Relaxed structures: Ba2NF

Biaxial strain was applied to Ba2NF in the (0001) plane. Positive strain is tensile. The atoms and the rest of the lattice relaxed, so that the only stress is the imposed one.

Ba2NF (P-3m1), relaxed in PBE (Quantum ESPRESSO):
{"group": "P-3m1", "cell": {"a": 3.917, "c": 6.953}, "sites": [["Ba", "2d", "1/3", "2/3", 0.7226], ["F", "1a", 0, 0, 0], ["N", "1b", 0, 0, 0.5]]}

Ba2NF (P-3m1), relaxed in PBEsol (GPAW):
{"group": "P-3m1", "cell": {"a": 3.846, "c": 6.793}, "sites": [["Ba", "2d", "1/3", "2/3", 0.7266], ["F", "1a", 0, 0, 0], ["N", "1b", 0, 0, 0.5]]}

Ba2NF (P-3m1), +1.5% biaxial strain in the (0001) plane, relaxed in PBE (Quantum ESPRESSO):
{"group": "P-3m1", "cell": {"a": 3.975, "c": 6.919}, "sites": [["Ba", "2d", "1/3", "2/3", 0.7221], ["F", "1a", 0, 0, 0], ["N", "1b", 0, 0, 0.5]]}

Ba2NF (P-3m1), +1.5% biaxial strain in the (0001) plane, relaxed in PBEsol (GPAW):
{"group": "P-3m1", "cell": {"a": 3.903, "c": 6.75}, "sites": [["Ba", "2d", "1/3", "2/3", 0.7263], ["F", "1a", 0, 0, 0], ["N", "1b", 0, 0, 0.5]]}

Ba2NF (P-3m1), +3% biaxial strain in the (0001) plane, relaxed in PBE (Quantum ESPRESSO):
{"group": "P-3m1", "cell": {"a": 4.034, "c": 6.89}, "sites": [["Ba", "2d", "1/3", "2/3", 0.7215], ["F", "1a", 0, 0, 0], ["N", "1b", 0, 0, 0.5]]}

Ba2NF (P-3m1), +3% biaxial strain in the (0001) plane, relaxed in PBEsol (GPAW):
{"group": "P-3m1", "cell": {"a": 3.961, "c": 6.712}, "sites": [["Ba", "2d", "1/3", "2/3", 0.726], ["F", "1a", 0, 0, 0], ["N", "1b", 0, 0, 0.5]]}

Ba2NF (P-3m1), +4.5% biaxial strain in the (0001) plane, relaxed in PBE (Quantum ESPRESSO):
{"group": "P-3m1", "cell": {"a": 4.092, "c": 6.866}, "sites": [["Ba", "2d", "1/3", "2/3", 0.7209], ["F", "1a", 0, 0, 0], ["N", "1b", 0, 0, 0.5]]}

Ba2NF (P-3m1), +4.5% biaxial strain in the (0001) plane, relaxed in PBEsol (GPAW):
{"group": "P-3m1", "cell": {"a": 4.019, "c": 6.68}, "sites": [["Ba", "2d", "1/3", "2/3", 0.7255], ["F", "1a", 0, 0, 0], ["N", "1b", 0, 0, 0.5]]}

Ba2NF (P-3m1), +4.5% biaxial strain in the (0001) plane, other dimensions held, relaxed in PBE (Quantum ESPRESSO):
{"group": "P-3m1", "cell": {"a": 4.092, "c": 6.953}, "sites": [["Ba", "2d", "1/3", "2/3", 0.7193], ["F", "1a", 0, 0, 0], ["N", "1b", 0, 0, 0.5]]}

Ba2NF (P-3m1), +4.5% biaxial strain in the (0001) plane, other dimensions held, relaxed in PBEsol (GPAW):
{"group": "P-3m1", "cell": {"a": 4.019, "c": 6.793}, "sites": [["Ba", "2d", "1/3", "2/3", 0.7234], ["F", "1a", 0, 0, 0], ["N", "1b", 0, 0, 0.5]]}
